Relaxed structures from a DFT study of Ag on Ni's site at the 1/2⟨110⟩ edge dislocation in Ni (Fm-3m)

They can include metastable forms and reference structures, such as a clean host or a free molecule. Learned potentials proposed many of the starting structures, and made any amorphous part.

The defect in the dipole's cell (AgNi743, net moment 477.3 μB), relaxed in RPBE with the first 500 atoms held:
744
Lattice="39.1815 0 0 0.065 24.6281 2.177 0 0 8.7077" pbc="T T T"
Ni 5.108 1.244 0.644
Ni 7.734 1.296 0.631
Ni 10.379 1.299 0.629
Ni 13.014 1.258 0.639
Ni 31.193 6.863 0.636
Ni 33.701 6.915 0.635
Ni 36.202 7.001 0.634
Ni 38.684 7.111 0.64
Ni 26.06 0.731 0.725
Ni 28.665 0.705 0.728
Ni 31.269 0.728 0.726
Ni 23.46 0.802 0.715
Ni 33.866 0.796 0.716
Ni 20.858 0.911 0.698
Ni 36.464 0.9 0.699
Ni 18.248 1.038 0.679
Ni 39.068 1.021 0.682
Ni 2.495 1.144 0.663
Ni 15.633 1.165 0.658
Ni 1.95 7.242 0.672
Ni 16.267 7.271 0.694
Ni 4.35 7.377 0.751
Ni 13.881 7.39 0.792
Ni 6.726 7.414 0.866
Ni 9.112 7.386 0.933
Ni 11.504 7.396 0.901
Ni 17.029 3.124 1.344
Ni 3.725 3.226 1.322
Ni 14.4 3.247 1.309
Ni 6.372 3.305 1.284
Ni 9.052 3.316 1.261
Ni 11.738 3.307 1.273
Ni 24.807 2.797 1.403
Ni 27.382 2.752 1.409
Ni 29.956 2.751 1.409
Ni 32.53 2.794 1.404
Ni 22.227 2.881 1.39
Ni 35.106 2.874 1.392
Ni 19.637 2.994 1.37
Ni 37.691 2.981 1.375
Ni 1.107 3.103 1.352
Ni 32.411 8.943 1.363
Ni 34.887 9.013 1.372
Ni 37.35 9.117 1.386
Ni 0.614 9.246 1.412
Ni 34.765 15.207 1.408
Ni 3.046 9.382 1.454
Ni 15.171 9.404 1.471
Ni 5.475 9.473 1.51
Ni 12.743 9.474 1.529
Ni 37.196 15.342 1.452
Ni 0.458 15.472 1.48
Ni 2.919 15.581 1.495
Ni 5.393 15.655 1.505
Ni 7.874 15.692 1.512
Ni 10.355 15.694 1.513
Ni 12.835 15.663 1.506
Ni 7.901 9.487 1.557
Ni 10.321 9.48 1.565
Ni 7.706 5.32 1.839
Ni 10.4 5.315 1.826
Ni 4.979 5.29 1.928
Ni 13.115 5.297 1.888
Ni 18.449 5.08 2.047
Ni 2.304 5.186 2.016
Ni 15.824 5.208 1.991
Ni 26.131 4.813 2.101
Ni 28.675 4.793 2.104
Ni 31.219 4.811 2.102
Ni 23.583 4.872 2.093
Ni 33.765 4.868 2.095
Ni 21.026 4.964 2.076
Ni 36.318 4.956 2.081
Ni 38.884 5.065 2.058
Ni 33.618 11.035 2.101
Ni 36.073 11.129 2.122
Ni 38.519 11.255 2.146
Ni 6.521 23.87 2.143
Ni 9.123 23.899 2.14
Ni 11.729 23.88 2.143
Ni 1.777 11.389 2.175
Ni 4.22 11.498 2.208
Ni 13.998 11.509 2.219
Ni 6.668 11.551 2.242
Ni 35.863 17.345 2.189
Ni 38.304 17.478 2.225
Ni 1.602 17.592 2.234
Ni 4.101 17.68 2.233
Ni 6.608 17.737 2.232
Ni 11.627 17.743 2.233
Ni 9.118 17.758 2.233
Ni 30.05 23.306 2.238
Ni 32.679 23.351 2.227
Ni 35.293 23.446 2.207
Ni 37.903 23.568 2.189
Ni 1.325 23.69 2.171
Ni 16.931 23.709 2.169
Ni 3.924 23.797 2.155
Ni 14.329 23.814 2.152
Ni 9.111 11.559 2.261
Ni 11.552 11.55 2.251
Ni 1.19 1.083 2.85
Ni 16.941 1.103 2.846
Ni 3.801 1.199 2.83
Ni 14.324 1.217 2.825
Ni 6.419 1.277 2.813
Ni 9.055 1.302 2.806
Ni 11.7 1.285 2.81
Ni 29.938 6.85 2.813
Ni 32.447 6.885 2.813
Ni 34.953 6.954 2.812
Ni 37.446 7.053 2.812
Ni 0.732 7.174 2.829
Ni 17.476 7.196 2.843
Ni 34.812 13.142 2.85
Ni 27.362 0.712 2.904
Ni 29.968 0.711 2.905
Ni 24.76 0.761 2.898
Ni 32.568 0.757 2.899
Ni 35.164 0.845 2.885
Ni 22.16 0.853 2.884
Ni 19.554 0.973 2.865
Ni 37.765 0.959 2.868
Ni 3.156 7.313 2.882
Ni 15.07 7.342 2.914
Ni 37.253 13.266 2.881
Ni 0.512 13.399 2.909
Ni 2.961 13.516 2.931
Ni 5.305 19.762 2.947
Ni 7.85 19.805 2.942
Ni 10.393 19.809 2.942
Ni 12.938 19.773 2.947
Ni 5.539 7.412 2.986
Ni 12.693 7.405 3.028
Ni 5.42 13.593 2.951
Ni 7.882 13.627 2.967
Ni 10.342 13.628 2.97
Ni 12.802 13.6 2.956
Ni 36.792 19.465 3.01
Ni 0.195 19.583 2.977
Ni 2.755 19.685 2.958
Ni 7.917 7.398 3.088
Ni 10.31 7.385 3.107
Ni 34.149 19.347 3.078
Ni 7.709 3.316 3.446
Ni 10.396 3.313 3.439
Ni 38.988 3.041 3.541
Ni 18.335 3.058 3.535
Ni 2.413 3.166 3.515
Ni 15.718 3.189 3.505
Ni 5.044 3.275 3.48
Ni 13.074 3.287 3.467
Ni 33.65 8.973 3.544
Ni 28.669 2.746 3.586
Ni 23.518 2.835 3.574
Ni 26.095 2.769 3.584
Ni 31.243 2.767 3.585
Ni 33.817 2.83 3.576
Ni 20.934 2.935 3.558
Ni 36.397 2.925 3.561
Ni 36.121 9.061 3.555
Ni 38.576 9.179 3.574
Ni 1.832 9.315 3.608
Ni 35.98 15.273 3.609
Ni 38.416 15.409 3.645
Ni 3.975 21.765 3.647
Ni 6.55 21.832 3.638
Ni 11.697 21.841 3.638
Ni 14.274 21.78 3.647
Ni 9.123 21.859 3.636
Ni 4.26 9.437 3.658
Ni 13.957 9.45 3.677
Ni 6.689 9.487 3.714
Ni 9.111 9.482 3.743
Ni 11.531 9.481 3.729
Ni 1.686 15.53 3.666
Ni 4.155 15.623 3.677
Ni 6.633 15.678 3.686
Ni 9.115 15.697 3.69
Ni 11.595 15.683 3.687
Ni 32.739 21.32 3.747
Ni 35.373 21.423 3.711
Ni 37.983 21.548 3.684
Ni 1.394 21.666 3.663
Ni 9.055 5.318 4.001
Ni 11.751 5.312 4.023
Ni 6.346 5.315 4.052
Ni 14.48 5.262 4.12
Ni 19.742 5.019 4.241
Ni 37.598 5.008 4.248
Ni 0.997 5.125 4.218
Ni 17.145 5.144 4.201
Ni 3.63 5.245 4.156
Ni 24.858 4.838 4.275
Ni 27.404 4.798 4.28
Ni 29.947 4.797 4.28
Ni 32.491 4.835 4.277
Ni 22.306 4.915 4.263
Ni 35.04 4.909 4.266
Ni 34.847 11.077 4.288
Ni 37.297 11.19 4.31
Ni 0.557 11.322 4.337
Ni 34.66 17.274 4.329
Ni 2.625 23.747 4.339
Ni 5.222 23.839 4.325
Ni 15.63 23.765 4.337
Ni 7.821 23.89 4.318
Ni 10.426 23.895 4.318
Ni 13.029 23.852 4.323
Ni 2.998 11.449 4.368
Ni 5.444 11.532 4.402
Ni 12.774 11.536 4.413
Ni 7.89 11.559 4.431
Ni 10.331 11.557 4.436
Ni 37.078 17.414 4.389
Ni 0.359 17.538 4.409
Ni 2.849 17.64 4.411
Ni 5.354 17.713 4.409
Ni 12.881 17.723 4.41
Ni 7.863 17.752 4.409
Ni 10.373 17.755 4.41
Ni 31.367 23.322 4.411
Ni 33.986 23.393 4.394
Ni 36.598 23.506 4.375
Ni 18.234 23.647 4.355
Ni 39.206 23.63 4.357
Ni 18.248 1.038 5.032
Ni 39.068 1.021 5.036
Ni 2.495 1.144 5.017
Ni 5.109 1.244 4.998
Ni 15.633 1.165 5.012
Ni 7.734 1.296 4.985
Ni 10.379 1.299 4.983
Ni 13.014 1.258 4.993
Ni 31.193 6.863 4.99
Ni 33.701 6.915 4.989
Ni 36.202 7.001 4.988
Ni 38.684 7.111 4.994
Ni 1.95 7.242 5.026
Ni 16.267 7.271 5.048
Ni 36.033 13.2 5.043
Ni 26.06 0.731 5.079
Ni 28.665 0.706 5.082
Ni 31.269 0.728 5.08
Ni 23.46 0.802 5.069
Ni 33.866 0.796 5.069
Ni 20.858 0.911 5.052
Ni 36.464 0.9 5.053
Ni 4.35 7.376 5.105
Ni 13.881 7.39 5.146
Ni 38.473 13.333 5.073
Ni 1.735 13.461 5.097
Ni 4.189 13.56 5.118
Ni 6.651 13.615 5.137
Ni 9.112 13.63 5.148
Ni 11.572 13.618 5.142
Ni 1.477 19.636 5.143
Ni 4.031 19.727 5.128
Ni 14.212 19.741 5.128
Ni 6.578 19.788 5.12
Ni 9.122 19.812 5.119
Ni 11.665 19.796 5.121
Ni 6.726 7.414 5.22
Ni 35.48 19.403 5.214
Ni 38.089 19.525 5.168
Ni 9.112 7.386 5.287
Ni 11.504 7.395 5.255
Ni 6.372 3.305 5.638
Ni 9.051 3.316 5.615
Ni 11.738 3.307 5.626
Ni 22.227 2.881 5.744
Ni 35.106 2.874 5.746
Ni 19.637 2.994 5.724
Ni 37.691 2.981 5.728
Ni 1.107 3.103 5.706
Ni 17.029 3.124 5.698
Ni 3.725 3.226 5.675
Ni 14.4 3.247 5.663
Ni 32.411 8.943 5.716
Ni 34.887 9.013 5.726
Ni 37.35 9.117 5.739
Ni 24.807 2.797 5.757
Ni 27.382 2.752 5.762
Ni 29.956 2.751 5.763
Ni 32.53 2.794 5.758
Ni 0.614 9.246 5.765
Ni 3.046 9.382 5.808
Ni 15.171 9.404 5.825
Ni 34.765 15.207 5.761
Ni 37.196 15.342 5.806
Ni 0.458 15.472 5.834
Ni 2.919 15.581 5.849
Ni 0.1 21.609 5.85
Ni 2.686 21.719 5.832
Ni 15.564 21.736 5.831
Ni 5.263 21.803 5.819
Ni 12.985 21.815 5.818
Ni 7.837 21.851 5.813
Ni 10.41 21.855 5.814
Ni 5.475 9.473 5.864
Ni 7.901 9.487 5.911
Ni 10.321 9.48 5.919
Ni 12.743 9.474 5.883
Ni 5.393 15.655 5.858
Ni 7.874 15.692 5.866
Ni 10.355 15.694 5.867
Ni 12.835 15.663 5.86
Ni 34.06 21.365 5.905
Ni 36.681 21.485 5.874
Ni 7.706 5.32 6.193
Ni 10.4 5.315 6.18
Ni 13.115 5.297 6.241
Ni 15.824 5.208 6.345
Ni 4.98 5.29 6.282
Ni 23.583 4.872 6.447
Ni 33.765 4.868 6.449
Ni 21.026 4.964 6.43
Ni 36.318 4.956 6.435
Ni 18.449 5.08 6.401
Ni 38.884 5.065 6.412
Ni 2.304 5.186 6.37
Ni 26.131 4.813 6.455
Ni 28.675 4.793 6.458
Ni 31.219 4.811 6.456
Ni 33.618 11.035 6.455
Ni 36.073 11.129 6.476
Ni 38.519 11.255 6.5
Ni 1.777 11.389 6.529
Ni 35.863 17.345 6.543
Ni 37.903 23.568 6.542
Ni 1.325 23.69 6.525
Ni 16.931 23.709 6.523
Ni 3.924 23.797 6.508
Ni 14.329 23.814 6.506
Ni 6.521 23.87 6.497
Ni 9.123 23.899 6.494
Ni 11.729 23.88 6.496
Ni 4.22 11.498 6.562
Ni 13.998 11.509 6.572
Ni 6.668 11.551 6.596
Ni 9.111 11.559 6.614
Ni 11.552 11.55 6.605
Ni 38.304 17.478 6.579
Ni 1.602 17.592 6.588
Ni 4.101 17.68 6.587
Ni 6.608 17.737 6.586
Ni 11.627 17.743 6.587
Ni 9.118 17.758 6.587
Ni 30.05 23.306 6.592
Ni 32.679 23.351 6.581
Ni 35.293 23.446 6.561
Ni 35.164 0.845 7.239
Ni 22.16 0.853 7.238
Ni 19.554 0.973 7.219
Ni 37.765 0.959 7.222
Ni 1.19 1.083 7.204
Ni 16.941 1.103 7.2
Ni 3.801 1.199 7.184
Ni 14.324 1.217 7.179
Ni 6.419 1.277 7.167
Ni 9.056 1.302 7.16
Ni 11.699 1.285 7.164
Ni 29.938 6.85 7.167
Ni 32.447 6.885 7.167
Ni 34.953 6.954 7.166
Ni 37.446 7.053 7.167
Ni 0.732 7.174 7.183
Ni 17.476 7.196 7.197
Ni 3.156 7.313 7.236
Ni 34.812 13.142 7.204
Ni 37.253 13.266 7.235
Ni 27.362 0.712 7.258
Ni 29.968 0.711 7.259
Ni 24.76 0.761 7.252
Ni 32.568 0.757 7.253
Ni 15.07 7.342 7.268
Ni 5.539 7.412 7.34
Ni 0.512 13.399 7.263
Ni 2.961 13.516 7.285
Ni 5.42 13.593 7.305
Ni 7.882 13.627 7.321
Ni 10.342 13.628 7.324
Ni 12.802 13.6 7.31
Ni 0.195 19.583 7.331
Ni 2.755 19.685 7.312
Ni 5.305 19.762 7.3
Ni 7.85 19.805 7.296
Ni 10.393 19.809 7.296
Ni 12.938 19.773 7.301
Ni 7.917 7.398 7.442
Ni 12.694 7.405 7.382
Ni 34.149 19.347 7.432
Ni 36.792 19.465 7.364
Ni 10.31 7.385 7.461
Ni 5.044 3.275 7.834
Ni 7.709 3.316 7.8
Ni 10.396 3.314 7.793
Ni 13.074 3.287 7.821
Ni 28.669 2.746 7.94
Ni 23.518 2.835 7.928
Ni 26.095 2.769 7.938
Ni 31.243 2.767 7.939
Ni 33.817 2.83 7.93
Ni 20.934 2.935 7.912
Ni 36.397 2.925 7.915
Ni 38.988 3.041 7.895
Ni 18.335 3.058 7.889
Ni 2.413 3.167 7.869
Ni 15.718 3.19 7.859
Ni 33.65 8.973 7.898
Ni 36.121 9.061 7.909
Ni 38.576 9.179 7.928
Ni 1.832 9.315 7.962
Ni 4.26 9.437 8.012
Ni 13.957 9.45 8.031
Ni 35.98 15.273 7.963
Ni 38.416 15.409 7.999
Ni 1.686 15.53 8.02
Ni 4.155 15.623 8.031
Ni 6.633 15.678 8.04
Ni 9.115 15.697 8.045
Ni 11.595 15.683 8.042
Ni 37.984 21.548 8.038
Ni 1.394 21.666 8.017
Ni 3.975 21.765 8.001
Ni 6.55 21.832 7.992
Ni 11.697 21.841 7.992
Ni 14.274 21.78 8.001
Ni 9.123 21.859 7.99
Ni 6.689 9.487 8.068
Ni 9.111 9.482 8.098
Ni 11.531 9.481 8.083
Ni 32.739 21.32 8.101
Ni 35.373 21.423 8.065
Ni 6.346 5.315 8.406
Ni 9.054 5.318 8.355
Ni 11.751 5.312 8.377
Ni 3.63 5.245 8.51
Ni 14.48 5.262 8.474
Ni 24.858 4.838 8.629
Ni 27.404 4.798 8.634
Ni 29.947 4.797 8.635
Ni 32.491 4.835 8.631
Ni 22.306 4.915 8.617
Ni 35.04 4.909 8.62
Ni 19.742 5.019 8.595
Ni 37.598 5.008 8.602
Ni 0.997 5.125 8.572
Ni 17.145 5.144 8.556
Ni 34.847 11.077 8.642
Ni 37.297 11.19 8.664
Ni 0.557 11.322 8.691
Ni 2.998 11.449 8.722
Ni 34.66 17.274 8.683
Ni 37.078 17.414 8.743
Ni 33.986 23.393 8.749
Ni 36.598 23.506 8.729
Ni 18.234 23.647 8.709
Ni 39.206 23.63 8.711
Ni 2.625 23.747 8.694
Ni 5.222 23.839 8.679
Ni 15.63 23.765 8.691
Ni 7.821 23.89 8.672
Ni 10.426 23.895 8.672
Ni 13.029 23.852 8.677
Ni 5.444 11.532 8.757
Ni 12.774 11.536 8.767
Ni 7.89 11.559 8.785
Ni 10.331 11.557 8.79
Ni 0.359 17.538 8.763
Ni 2.85 17.64 8.765
Ni 5.354 17.713 8.763
Ni 12.881 17.723 8.764
Ni 7.863 17.752 8.763
Ni 10.373 17.755 8.764
Ni 31.367 23.322 8.765
Ni 36.033 13.2 9.397
Ni 38.473 13.333 9.427
Ni 1.735 13.461 9.452
Ni 4.189 13.56 9.472
Ni 6.651 13.615 9.491
Ni 9.112 13.63 9.502
Ni 11.572 13.618 9.496
Ni 38.089 19.525 9.522
Ni 1.477 19.636 9.497
Ni 4.031 19.727 9.482
Ni 14.212 19.741 9.482
Ni 6.578 19.788 9.475
Ni 9.121 19.812 9.473
Ni 11.665 19.796 9.475
Ni 35.48 19.403 9.569
Ni 36.681 21.485 10.228
Ni 0.1 21.609 10.204
Ni 2.686 21.719 10.186
Ni 15.564 21.736 10.185
Ni 5.263 21.803 10.173
Ni 12.985 21.815 10.173
Ni 7.837 21.851 10.168
Ni 10.41 21.855 10.168
Ni 34.06 21.365 10.259
Ni 28.683 6.846 0.636
Ni 23.667 6.915 0.638
Ni 26.174 6.862 0.637
Ni 21.17 7.006 0.638
Ni 18.698 7.127 0.649
Ni 24.971 8.938 1.368
Ni 27.45 8.911 1.357
Ni 29.931 8.91 1.356
Ni 22.497 9.01 1.38
Ni 20.039 9.13 1.393
Ni 17.599 9.267 1.423
Ni 25.097 15.128 1.413
Ni 32.341 15.127 1.351
Ni 22.604 15.222 1.461
Ni 20.187 15.359 1.455
Ni 17.753 15.49 1.481
Ni 15.301 15.596 1.496
Ni 28.712 17.222 1.934
Ni 26.323 17.207 1.98
Ni 31.097 17.196 1.988
Ni 23.775 11.02 2.119
Ni 26.235 10.988 2.086
Ni 28.697 10.973 2.075
Ni 31.157 10.985 2.082
Ni 21.322 11.139 2.127
Ni 23.939 17.228 2.079
Ni 33.47 17.217 2.102
Ni 18.878 11.271 2.151
Ni 16.44 11.409 2.182
Ni 21.536 17.367 2.177
Ni 19.099 17.497 2.225
Ni 16.626 17.61 2.235
Ni 14.131 17.694 2.234
Ni 27.407 23.312 2.238
Ni 24.773 23.361 2.225
Ni 22.151 23.46 2.208
Ni 19.536 23.586 2.189
Ni 24.92 6.885 2.815
Ni 27.428 6.851 2.813
Ni 22.417 6.957 2.815
Ni 19.93 7.064 2.817
Ni 27.483 13.047 2.787
Ni 29.923 13.044 2.788
Ni 25.037 13.063 2.833
Ni 32.367 13.066 2.814
Ni 22.585 13.144 2.864
Ni 20.143 13.276 2.88
Ni 17.705 13.416 2.909
Ni 15.258 13.531 2.934
Ni 20.636 19.483 3.022
Ni 18.048 19.602 2.981
Ni 15.487 19.702 2.959
Ni 23.295 19.361 3.087
Ni 26.029 19.303 3.182
Ni 28.723 19.289 3.22
Ni 31.426 19.289 3.182
Ni 26.21 8.922 3.538
Ni 28.691 8.906 3.532
Ni 31.172 8.922 3.535
Ni 26.3 15.124 3.507
Ni 28.714 15.123 3.479
Ni 31.129 15.117 3.501
Ni 23.733 8.971 3.551
Ni 21.266 9.069 3.561
Ni 18.816 9.195 3.582
Ni 16.384 9.339 3.622
Ni 23.853 15.165 3.554
Ni 33.553 15.156 3.557
Ni 21.402 15.283 3.602
Ni 18.976 15.425 3.644
Ni 16.532 15.547 3.665
Ni 14.069 15.634 3.678
Ni 24.71 21.335 3.744
Ni 22.066 21.434 3.714
Ni 19.449 21.565 3.687
Ni 16.855 21.685 3.664
Ni 27.385 21.296 3.78
Ni 30.07 21.289 3.779
Ni 27.512 17.218 4.123
Ni 29.905 17.212 4.126
Ni 25.127 17.216 4.198
Ni 32.282 17.19 4.22
Ni 25.007 11.004 4.278
Ni 27.469 10.975 4.253
Ni 29.928 10.974 4.253
Ni 32.389 11.004 4.268
Ni 22.546 11.079 4.298
Ni 20.095 11.198 4.312
Ni 17.657 11.341 4.342
Ni 22.738 17.283 4.3
Ni 15.219 11.466 4.376
Ni 20.327 17.427 4.386
Ni 17.869 17.555 4.409
Ni 15.382 17.655 4.411
Ni 26.087 23.329 4.409
Ni 28.729 23.304 4.416
Ni 23.462 23.403 4.392
Ni 20.845 23.518 4.375
Ni 28.684 6.844 4.989
Ni 23.667 6.915 4.991
Ni 26.175 6.862 4.99
Ni 21.169 7.005 4.99
Ni 18.696 7.125 5.002
Ni 26.268 13.049 4.979
Ni 28.707 13.043 4.96
Ni 31.146 13.05 4.975
Ni 23.811 13.103 5.022
Ni 33.591 13.096 5.009
Ni 21.357 13.201 5.043
Ni 18.922 13.346 5.072
Ni 16.481 13.477 5.098
Ni 14.03 13.57 5.122
Ni 16.766 19.654 5.145
Ni 21.965 19.411 5.225
Ni 19.34 19.541 5.174
Ni 24.67 19.345 5.306
Ni 32.793 19.307 5.309
Ni 27.379 19.293 5.388
Ni 30.071 19.286 5.388
Ni 25.098 15.142 5.649
Ni 24.972 8.935 5.72
Ni 27.453 8.906 5.71
Ni 29.932 8.909 5.71
Ni 22.496 9.008 5.73
Ni 20.036 9.123 5.745
Ni 27.511 15.122 5.659
Ni 29.923 15.119 5.66
Ni 32.341 15.127 5.704
Ni 22.608 15.22 5.695
Ni 17.598 9.266 5.777
Ni 20.192 15.351 5.801
Ni 17.755 15.489 5.831
Ni 15.302 15.595 5.849
Ni 26.048 21.314 5.942
Ni 31.409 21.296 5.942
Ni 23.383 21.383 5.905
Ni 20.758 21.496 5.874
Ni 18.152 21.626 5.851
Ni 28.728 21.291 5.961
Ni 26.317 17.205 6.336
Ni 28.71 17.222 6.287
Ni 31.097 17.195 6.341
Ni 26.245 10.969 6.436
Ni 28.701 10.97 6.428
Ni 31.159 10.984 6.436
Ni 23.94 17.3 6.4
Ni 23.775 11.017 6.458
Ni 21.311 11.114 6.476
Ni 18.874 11.268 6.504
Ni 16.439 11.408 6.536
Ni 33.47 17.216 6.456
Ni 21.545 17.343 6.536
Ni 19.539 23.582 6.541
Ni 19.104 17.493 6.577
Ni 16.628 17.609 6.587
Ni 14.132 17.694 6.587
Ni 27.408 23.313 6.592
Ni 24.773 23.361 6.579
Ni 22.152 23.459 6.56
Ni 27.493 13.041 7.141
Ni 29.929 13.042 7.141
Ni 27.429 6.849 7.167
Ni 24.92 6.883 7.168
Ni 22.416 6.955 7.168
Ni 19.929 7.061 7.171
Ni 25.064 13.008 7.154
Ni 22.558 13.076 7.19
Ni 32.369 13.066 7.168
Ni 20.136 13.272 7.235
Ni 17.7 13.415 7.263
Ni 15.256 13.53 7.287
Ni 18.051 19.6 7.334
Ni 15.488 19.702 7.312
Ni 23.304 19.387 7.445
Ni 20.645 19.476 7.37
Ni 26.03 19.319 7.53
Ni 31.426 19.288 7.536
Ni 28.726 19.291 7.573
Ni 26.356 15.125 7.849
Ni 28.731 15.122 7.833
Ni 26.212 8.916 7.892
Ni 28.691 8.906 7.886
Ni 31.171 8.922 7.89
Ni 23.732 8.966 7.903
Ni 21.264 9.06 7.915
Ni 18.817 9.196 7.937
Ni 31.134 15.117 7.856
Ag 23.846 15.166 7.909
Ni 33.556 15.156 7.911
Ni 16.384 9.34 7.976
Ni 21.34 15.292 7.97
Ni 18.956 15.426 7.999
Ni 16.526 15.547 8.019
Ni 14.066 15.634 8.032
Ni 19.452 21.563 8.038
Ni 16.856 21.684 8.017
Ni 24.712 21.343 8.104
Ni 27.388 21.3 8.134
Ni 30.071 21.29 8.133
Ni 22.062 21.444 8.066
Ni 27.524 17.219 8.475
Ni 29.911 17.214 8.48
Ni 25.007 10.991 8.629
Ni 27.466 10.976 8.609
Ni 29.927 10.975 8.608
Ni 32.388 11.004 8.622
Ni 32.285 17.19 8.574
Ni 25.151 17.283 8.567
Ni 22.544 11.062 8.651
Ni 20.099 11.202 8.669
Ni 17.659 11.342 8.697
Ni 15.219 11.466 8.731
Ni 20.315 17.432 8.74
Ni 22.724 17.361 8.689
Ni 23.461 23.406 8.748
Ni 20.843 23.521 8.729
Ni 17.863 17.557 8.763
Ni 15.38 17.656 8.765
Ni 26.089 23.331 8.764
Ni 28.73 23.305 8.771
Ni 28.703 13.045 9.315
Ni 26.255 13.059 9.329
Ni 31.145 13.05 9.33
Ni 23.809 13.039 9.408
Ni 33.59 13.096 9.363
Ni 21.37 13.213 9.396
Ni 18.926 13.349 9.427
Ni 16.482 13.478 9.453
Ni 14.03 13.57 9.476
Ni 19.336 19.546 9.528
Ni 16.765 19.655 9.499
Ni 21.944 19.446 9.586
Ni 24.65 19.345 9.681
Ni 27.375 19.293 9.74
Ni 30.07 19.287 9.743
Ni 32.792 19.307 9.663
Ni 27.507 15.124 10.019
Ni 29.922 15.119 10.017
Ni 20.75 21.508 10.233
Ni 18.15 21.628 10.205
Ni 26.047 21.311 10.298
Ni 28.727 21.29 10.315
Ni 31.409 21.296 10.296
Ni 23.38 21.387 10.262
